Relaxed structures: Cmcm ScGe2(010) on F-43m AlSb(100)

5 cells of ScGe2(010) on 4 of AlSb(100), with [201] along [01-1]; the film is strained by +3.2% and +0.8% in the plane and −1.6% along its normal. The learned potential PET-MAD placed the film on the substrate, for up to three pairs of terminations. DFT then relaxed up to 6 Å on each side of the interface, with the rest of the substrate held and the rest of the film rigid, and the same atoms of each slab alone.

The interface (32 Al, 40 Ge, 32 Sb and 20 Sc atoms), relaxed in r2SCAN+rVV10:
124
Lattice="0 8.7189 0 -8.7189 0 0 0 0 50.4" pbc="T T F"
Sb -6.259 0.012 6.926
Sb -2.444 0.012 6.92
Sb -6.804 4.372 6.92
Sb -1.899 4.371 6.926
Al -8.712 0.039 7.659
Al -4.352 4.399 7.659
Al -6.523 2.194 8.506
Al -2.176 2.189 8.507
Al -6.535 6.549 8.507
Al -2.163 6.553 8.506
Sb -8.709 2.143 10.098
Sb -4.35 2.217 10.104
Sb -4.349 6.503 10.098
Sb -8.709 6.577 10.104
Al -4.359 0 11.637
Al 0 0 11.637
Al -4.359 4.359 11.637
Al 0 4.359 11.637
Sb -6.539 0 13.178
Sb -2.18 0 13.178
Sb -6.539 4.359 13.178
Sb -2.18 4.359 13.178
Al -6.539 2.18 14.719
Al -2.18 2.18 14.719
Al -6.539 6.539 14.719
Al -2.18 6.539 14.719
Sb -4.359 2.18 16.26
Sb 0 2.18 16.26
Sb -4.359 6.539 16.26
Sb 0 6.539 16.26
Al -4.359 0 17.802
Al 0 0 17.802
Al -4.359 4.359 17.802
Al 0 4.359 17.802
Sb -6.539 0 19.343
Sb -2.18 0 19.343
Sb -6.539 4.359 19.343
Sb -2.18 4.359 19.343
Al -6.539 2.18 20.884
Al -2.18 2.18 20.884
Al -6.539 6.539 20.884
Al -2.18 6.539 20.884
Sb -4.359 2.18 22.426
Sb 0 2.18 22.426
Sb -4.359 6.539 22.426
Sb 0 6.539 22.426
Al -4.359 0 23.967
Al 0 0 23.967
Al -4.359 4.359 23.967
Al 0 4.359 23.967
Sb -6.509 0.032 25.492
Sb -6.571 4.333 25.492
Sb -2.165 4.386 25.518
Sb -2.196 8.686 25.519
Al -2.184 2.177 27.024
Al -6.547 6.542 26.963
Al -6.542 2.183 27.085
Al -2.184 6.535 27.175
Sb -0.031 2.106 28.61
Sb -4.337 2.267 28.611
Sb -4.478 5.949 28.556
Sb -8.614 7.144 28.558
Al -0.868 4.695 29.227
Al -3.507 8.395 29.227
Sc -6.555 6.54 30.941
Sc -3.197 4.708 31.034
Sc -1.191 8.37 31.04
Sc -4.794 1.39 31.316
Sc -8.314 2.974 31.317
Ge -0.51 5.617 31.67
Ge -3.881 7.465 31.669
Ge -7.334 0.411 31.755
Ge -2.195 2.181 31.762
Ge -5.774 3.952 31.753
Ge -4.83 5.689 33.369
Ge -8.279 7.393 33.371
Ge -3.05 0.424 33.465
Ge -1.341 3.939 33.465
Ge -6.554 2.182 33.56
Sc -2.196 6.541 34.036
Sc -0.455 1.292 34.096
Sc -3.936 3.072 34.095
Sc -7.444 4.811 34.087
Sc -5.665 8.271 34.088
Ge -7.423 0.437 36.232
Ge -2.192 2.181 36.232
Ge -5.679 3.925 36.232
Ge -0.448 5.668 36.232
Ge -3.936 7.412 36.232
Ge -4.815 1.311 36.259
Ge -8.302 3.055 36.259
Ge -3.071 4.799 36.259
Ge -6.559 6.543 36.259
Ge -1.327 8.286 36.259
Sc -3.07 0.438 38.428
Sc -6.557 2.181 38.428
Sc -1.326 3.925 38.428
Sc -4.813 5.669 38.428
Sc -8.301 7.413 38.428
Ge -0.454 1.309 39.088
Ge -3.941 3.053 39.088
Ge -7.429 4.797 39.088
Ge -2.197 6.541 39.088
Ge -5.685 8.285 39.088
Ge -4.812 1.31 40.826
Ge -8.299 3.054 40.826
Ge -3.068 4.798 40.826
Ge -6.556 6.542 40.826
Ge -1.324 8.285 40.826
Sc -7.426 0.44 41.317
Sc -2.194 2.184 41.317
Sc -5.682 3.928 41.317
Sc -0.451 5.671 41.317
Sc -3.938 7.415 41.317
Ge -3.074 0.442 43.547
Ge -0.463 1.312 43.545
Ge -6.561 2.186 43.547
Ge -3.951 3.055 43.545
Ge -1.33 3.929 43.547
Ge -7.438 4.799 43.545
Ge -4.818 5.673 43.547
Ge -2.207 6.543 43.545
Ge -8.305 7.417 43.547
Ge -5.695 8.287 43.545

The strained slab of Cmcm ScGe2(010) alone (40 Ge and 20 Sc atoms), relaxed in r2SCAN+rVV10:
60
Lattice="0 8.7189 0 -8.7189 0 0 0 0 25.6" pbc="T T F"
Sc -4.818 1.308 6.749
Sc -8.306 3.052 6.75
Sc -3.074 4.796 6.75
Sc -6.562 6.539 6.75
Sc -1.331 8.283 6.75
Ge -7.434 0.436 6.998
Ge -2.203 2.18 6.998
Ge -5.69 3.924 6.998
Ge -0.459 5.668 6.998
Ge -3.946 7.411 6.998
Ge -3.075 0.436 8.861
Ge -6.562 2.18 8.86
Ge -1.331 3.924 8.861
Ge -4.818 5.667 8.861
Ge -8.306 7.411 8.861
Sc -0.459 1.308 9.428
Sc -3.946 3.052 9.428
Sc -7.434 4.796 9.428
Sc -2.202 6.539 9.428
Sc -5.69 8.283 9.428
Ge -7.43 0.436 11.573
Ge -4.821 1.31 11.6
Ge -2.199 2.18 11.573
Ge -8.309 3.054 11.6
Ge -5.686 3.924 11.573
Ge -3.078 4.798 11.6
Ge -0.455 5.667 11.573
Ge -6.565 6.542 11.6
Ge -3.942 7.411 11.573
Ge -1.334 8.285 11.6
Sc -3.076 0.437 13.77
Sc -6.564 2.18 13.77
Sc -1.333 3.924 13.77
Sc -4.82 5.668 13.77
Sc -8.308 7.412 13.77
Ge -0.46 1.308 14.429
Ge -3.948 3.052 14.429
Ge -7.435 4.796 14.429
Ge -2.204 6.54 14.429
Ge -5.692 8.284 14.429
Ge -4.818 1.309 16.167
Ge -8.306 3.053 16.167
Ge -3.075 4.797 16.167
Ge -6.562 6.54 16.167
Ge -1.331 8.284 16.167
Sc -7.432 0.439 16.659
Sc -2.201 2.183 16.659
Sc -5.689 3.927 16.659
Sc -0.457 5.67 16.659
Sc -3.945 7.414 16.659
Ge -3.081 0.441 18.889
Ge -0.47 1.311 18.886
Ge -6.568 2.185 18.889
Ge -3.957 3.054 18.886
Ge -1.337 3.929 18.889
Ge -7.445 4.798 18.886
Ge -4.824 5.672 18.889
Ge -2.214 6.542 18.886
Ge -8.312 7.416 18.889
Ge -5.701 8.286 18.886

The interface (32 Al, 40 Ge, 32 Sb and 20 Sc atoms), relaxed in r2SCAN+rVV10:
124
Lattice="0 8.7189 0 -8.7189 0 0 0 0 50.4" pbc="T T F"
Sb -6.259 0.012 6.868
Sb -2.444 0.012 6.862
Sb -6.804 4.372 6.862
Sb -1.899 4.371 6.868
Al -8.712 0.039 7.601
Al -4.352 4.399 7.601
Al -6.523 2.194 8.448
Al -2.176 2.189 8.449
Al -6.535 6.549 8.449
Al -2.163 6.553 8.448
Sb -8.709 2.143 10.04
Sb -4.35 2.217 10.046
Sb -4.349 6.503 10.04
Sb -8.709 6.577 10.046
Al -4.359 0 11.579
Al 0 0 11.579
Al -4.359 4.359 11.579
Al 0 4.359 11.579
Sb -6.539 0 13.12
Sb -2.18 0 13.12
Sb -6.539 4.359 13.12
Sb -2.18 4.359 13.12
Al -6.539 2.18 14.661
Al -2.18 2.18 14.661
Al -6.539 6.539 14.661
Al -2.18 6.539 14.661
Sb -4.359 2.18 16.202
Sb 0 2.18 16.202
Sb -4.359 6.539 16.202
Sb 0 6.539 16.202
Al -4.359 0 17.744
Al 0 0 17.744
Al -4.359 4.359 17.744
Al 0 4.359 17.744
Sb -6.539 0 19.285
Sb -2.18 0 19.285
Sb -6.539 4.359 19.285
Sb -2.18 4.359 19.285
Al -6.539 2.18 20.826
Al -2.18 2.18 20.826
Al -6.539 6.539 20.826
Al -2.18 6.539 20.826
Sb -4.359 2.18 22.368
Sb 0 2.18 22.368
Sb -4.359 6.539 22.368
Sb 0 6.539 22.368
Al -4.359 0 23.909
Al 0 0 23.909
Al -4.359 4.359 23.909
Al 0 4.359 23.909
Sb -2.216 0.01 25.457
Sb -2.144 4.345 25.457
Sb -6.576 4.365 25.458
Sb -6.502 8.707 25.457
Al -6.54 2.176 26.994
Al -2.18 2.177 27.045
Al -6.54 6.535 27.036
Al -2.181 6.536 26.988
Sb -8.697 1.778 28.521
Sb -4.381 2.555 28.523
Sb -4.337 6.306 28.529
Sb -0.024 6.746 28.53
Al -4.301 0.076 29.395
Al -0.056 4.256 29.395
Ge -8.313 1.202 31.192
Ge -4.763 3.131 31.192
Ge -3.977 5.658 31.201
Ge -0.379 7.391 31.2
Ge -5.825 0.335 31.318
Ge -7.252 3.995 31.319
Ge -1.475 4.744 31.367
Ge -2.882 8.305 31.367
Ge -2.178 2.165 31.592
Ge -6.539 6.525 31.642
Sc -6.537 2.164 33.324
Sc -1.309 0.388 33.509
Sc -3.047 3.939 33.51
Sc -8.371 5.61 33.452
Sc -4.704 7.436 33.451
Ge -3.907 1.313 34.134
Ge -0.449 3.013 34.134
Ge -5.68 4.803 34.116
Ge -7.394 8.243 34.116
Ge -2.178 6.523 34.215
Ge -5.666 0.42 35.823
Ge -2.178 2.164 35.823
Ge -7.41 3.908 35.823
Ge -3.922 5.652 35.823
Ge -0.435 7.396 35.823
Sc -8.281 1.291 36.484
Sc -4.794 3.035 36.484
Sc -1.306 4.778 36.484
Sc -6.538 6.522 36.484
Sc -3.05 8.266 36.484
Ge -1.309 0.423 38.679
Ge -3.922 1.288 38.652
Ge -6.54 2.167 38.679
Ge -0.435 3.032 38.652
Ge -3.053 3.911 38.679
Ge -5.666 4.776 38.652
Ge -8.284 5.655 38.679
Ge -2.179 6.519 38.652
Ge -4.796 7.398 38.679
Ge -7.41 8.263 38.652
Sc -5.669 0.417 40.818
Sc -2.181 2.161 40.818
Sc -7.413 3.905 40.818
Sc -3.925 5.649 40.818
Sc -0.438 7.392 40.818
Ge -8.285 1.292 41.492
Ge -4.797 3.036 41.492
Ge -1.309 4.78 41.492
Ge -6.541 6.524 41.492
Ge -3.053 8.267 41.492
Ge -1.311 0.418 43.335
Ge -6.542 2.162 43.335
Ge -3.055 3.906 43.335
Ge -8.286 5.649 43.335
Ge -4.799 7.393 43.335
Sc -3.928 1.29 43.534
Sc -0.44 3.034 43.534
Sc -5.671 4.778 43.534
Sc -2.184 6.522 43.534
Sc -7.415 8.266 43.534

The strained slab of Cmcm ScGe2(010) alone (40 Ge and 20 Sc atoms), relaxed in r2SCAN+rVV10:
60
Lattice="0 8.7189 0 -8.7189 0 0 0 0 25.6" pbc="T T F"
Ge -5.664 0.41 6.703
Ge -2.18 2.161 6.702
Ge -7.41 3.905 6.707
Ge -3.921 5.645 6.71
Ge -0.432 7.383 6.706
Ge -8.277 1.286 6.768
Ge -4.784 3.032 6.771
Ge -1.3 4.774 6.777
Ge -6.539 6.516 6.776
Ge -3.054 8.258 6.77
Sc -1.305 0.413 8.874
Sc -6.533 2.159 8.877
Sc -3.046 3.903 8.885
Sc -8.279 5.644 8.888
Sc -4.793 7.388 8.883
Ge -3.919 1.285 9.443
Ge -0.431 3.028 9.444
Ge -5.663 4.773 9.445
Ge -2.176 6.517 9.446
Ge -7.408 8.261 9.443
Ge -5.664 0.414 11.175
Ge -2.176 2.158 11.175
Ge -7.407 3.901 11.175
Ge -3.92 5.645 11.175
Ge -0.432 7.389 11.175
Sc -8.279 1.284 11.836
Sc -4.791 3.028 11.836
Sc -1.304 4.772 11.836
Sc -6.535 6.516 11.836
Sc -3.048 8.259 11.836
Ge -1.306 0.417 14.031
Ge -3.92 1.282 14.004
Ge -6.538 2.16 14.031
Ge -0.432 3.025 14.004
Ge -3.05 3.904 14.031
Ge -5.664 4.769 14.004
Ge -8.282 5.648 14.031
Ge -2.176 6.513 14.004
Ge -4.794 7.392 14.031
Ge -7.408 8.257 14.004
Sc -5.667 0.411 16.169
Sc -2.179 2.155 16.169
Sc -7.41 3.898 16.169
Sc -3.923 5.642 16.169
Sc -0.435 7.386 16.169
Ge -8.282 1.286 16.844
Ge -4.795 3.029 16.844
Ge -1.307 4.773 16.844
Ge -6.539 6.517 16.844
Ge -3.051 8.261 16.844
Ge -1.309 0.412 18.687
Ge -6.54 2.155 18.687
Ge -3.053 3.899 18.687
Ge -8.284 5.643 18.687
Ge -4.796 7.387 18.687
Sc -3.925 1.284 18.886
Sc -0.438 3.028 18.886
Sc -5.669 4.771 18.886
Sc -2.181 6.515 18.886
Sc -7.413 8.259 18.886
